Relaxed surfaces of PtGe (Pnma)

Miller indices refer to the conventional cell with roughly a = 5.8 Å, b = 3.7 Å, c = 6.1 Å. A slab's termination, or an adsorbate's site, needn't be the most stable one. Unless it was free, the lattice is the bulk crystal's, which may come from another functional.

A (011) slab (12 Ge and 12 Pt atoms), relaxed in r2SCAN:
24
Lattice="5.7765 0 0 0 7.1625 0 0 0 22.7098" pbc="T T F"
Ge 3.964 0.829 7.103
Ge 4.701 4.41 7.103
Pt 5.735 2.269 8.192
Pt 2.93 5.851 8.192
Pt 2.955 2.972 8.337
Pt 5.709 6.553 8.337
Ge 1.831 0.832 8.998
Ge 1.057 4.414 8.998
Ge 4.624 2.612 10.351
Ge 4.041 6.193 10.351
Pt 2.819 1.089 11.311
Pt 0.069 4.67 11.311
Pt 5.707 0.569 11.399
Pt 2.958 4.15 11.399
Ge 1.153 2.626 12.359
Ge 1.735 6.208 12.359
Ge 4.719 0.825 13.712
Ge 3.946 4.406 13.712
Pt 2.821 2.267 14.372
Pt 0.067 5.848 14.372
Pt 0.042 2.969 14.517
Pt 2.847 6.55 14.517
Ge 1.076 0.828 15.607
Ge 1.813 4.409 15.607

A (011) slab with H added as an adsorbate (24 Ge, 1 H and 24 Pt atoms), relaxed in r2SCAN with the first 24 atoms held:
49
Lattice="5.7765 7.1625 0 -5.7765 7.1625 0 0 0 22.7098" pbc="T T F"
Ge -1.076 4.41 5.853
Ge -1.813 7.992 5.853
Ge 3.964 7.992 5.853
Ge -1.076 11.573 5.853
Pt -0.042 2.269 6.942
Pt -2.847 5.851 6.942
Pt 2.93 5.851 6.942
Pt -0.042 9.432 6.942
Pt -0.067 6.553 7.087
Pt -2.821 10.134 7.087
Pt 2.955 10.134 7.087
Pt -0.067 13.716 7.087
Ge 1.057 4.414 7.748
Ge -3.946 7.995 7.748
Ge 1.831 7.995 7.748
Ge 1.057 11.576 7.748
Ge -1.153 2.612 9.101
Ge -1.735 6.193 9.101
Ge 4.041 6.193 9.101
Ge -1.153 9.775 9.101
Pt -0.069 0.569 10.149
Pt -2.819 4.15 10.149
Pt 2.958 4.15 10.149
Pt -0.069 7.731 10.149
Pt 0.067 4.675 10.059
Pt -2.94 8.252 10.075
Pt 2.804 8.255 10.053
Pt 0.059 11.834 10.074
Ge 1.151 2.636 11.081
Ge -4.032 6.203 11.093
Ge 1.731 6.211 11.115
Ge 1.149 9.793 11.122
Ge 4.676 7.983 12.443
Ge -1.852 4.384 12.46
Ge -1.064 7.995 12.457
Ge -1.851 11.588 12.468
Pt 0.03 5.851 13.128
Pt 2.794 9.42 13.137
Pt 0.071 13.014 13.113
Pt 0.045 2.977 13.246
Pt -2.948 9.455 13.152
Pt -2.908 6.516 13.273
Pt 2.815 6.556 13.282
Pt 0.016 10.134 13.279
Ge -4.704 7.979 14.189
Ge 1.784 4.429 14.379
Ge 1.045 7.992 14.388
Ge 1.792 11.561 14.384
H -4.986 7.979 15.695

A (011) slab with H added as an adsorbate (24 Ge, 1 H and 24 Pt atoms), relaxed in r2SCAN with the first 24 atoms held:
49
Lattice="5.7765 7.1625 0 -5.7765 7.1625 0 0 0 22.7098" pbc="T T F"
Ge -1.076 4.41 5.853
Ge -1.813 7.992 5.853
Ge 3.964 7.992 5.853
Ge -1.076 11.573 5.853
Pt -0.042 2.269 6.942
Pt -2.847 5.851 6.942
Pt 2.93 5.851 6.942
Pt -0.042 9.432 6.942
Pt -0.067 6.553 7.087
Pt -2.821 10.134 7.087
Pt 2.955 10.134 7.087
Pt -0.067 13.716 7.087
Ge 1.057 4.414 7.748
Ge -3.946 7.995 7.748
Ge 1.831 7.995 7.748
Ge 1.057 11.576 7.748
Ge -1.153 2.612 9.101
Ge -1.735 6.193 9.101
Ge 4.041 6.193 9.101
Ge -1.153 9.775 9.101
Pt -0.069 0.569 10.149
Pt -2.819 4.15 10.149
Pt 2.958 4.15 10.149
Pt -0.069 7.731 10.149
Pt 2.809 8.253 10.047
Pt 0.069 4.677 10.061
Pt -2.968 8.264 10.07
Pt 0.076 11.833 10.073
Ge -4.039 6.22 11.11
Ge 1.744 6.208 11.108
Ge 1.154 9.79 11.119
Ge 1.149 2.635 11.167
Ge -1.791 4.411 12.45
Ge -1.802 11.588 12.442
Ge -1.042 8.003 12.459
Ge 4.753 8.012 12.47
Pt 0.099 5.875 13.118
Pt -2.932 9.444 13.124
Pt 2.827 9.439 13.074
Pt 0.092 13.034 13.124
Pt -2.895 6.548 13.25
Pt 2.873 6.559 13.257
Pt 0.047 10.149 13.28
Pt 0.049 3 13.452
Ge 1.087 7.995 14.333
Ge 1.905 4.414 14.409
Ge -4.638 7.972 14.387
Ge 1.831 11.577 14.353
H -0.617 3.204 14.893

A (011) slab with CO added as an adsorbate (1 C, 24 Ge, 1 O and 24 Pt atoms), relaxed in r2SCAN with the first 24 atoms held:
50
Lattice="5.7765 7.1625 0 -5.7765 7.1625 0 0 0 22.7098" pbc="T T F"
Ge -1.076 4.41 5.853
Ge -1.813 7.992 5.853
Ge 3.964 7.992 5.853
Ge -1.076 11.573 5.853
Pt -0.042 2.269 6.942
Pt -2.847 5.851 6.942
Pt 2.93 5.851 6.942
Pt -0.042 9.432 6.942
Pt -0.067 6.553 7.087
Pt -2.821 10.134 7.087
Pt 2.955 10.134 7.087
Pt -0.067 13.716 7.087
Ge 1.057 4.414 7.748
Ge -3.946 7.995 7.748
Ge 1.831 7.995 7.748
Ge 1.057 11.576 7.748
Ge -1.153 2.612 9.101
Ge -1.735 6.193 9.101
Ge 4.041 6.193 9.101
Ge -1.153 9.775 9.101
Pt -0.069 0.569 10.149
Pt -2.819 4.15 10.149
Pt 2.958 4.15 10.149
Pt -0.069 7.731 10.149
Pt 0.077 4.67 10.068
Pt -2.96 8.251 10.051
Pt 2.805 8.268 10.083
Pt 0.071 11.834 10.059
Ge 1.146 2.626 11.102
Ge -4.023 6.207 11.1
Ge 1.745 6.221 11.109
Ge 1.143 9.803 11.229
Ge -1.769 4.41 12.411
Ge -1.738 11.557 12.407
Ge -0.98 7.997 12.468
Ge 4.768 7.997 12.464
Pt -2.929 9.418 13.009
Pt 0.128 5.855 13.12
Pt 0.142 13.029 13.106
Pt 2.951 6.514 13.235
Pt -2.868 6.563 13.244
Pt 2.872 9.429 13.171
Pt 0.063 2.974 13.282
Pt 0.098 10.134 13.541
Ge 1.869 4.382 14.325
Ge -4.641 7.999 14.345
Ge 2.058 11.61 14.408
Ge 1.249 7.843 14.456
C -0.611 10.243 15.333
O -1.003 10.298 16.401
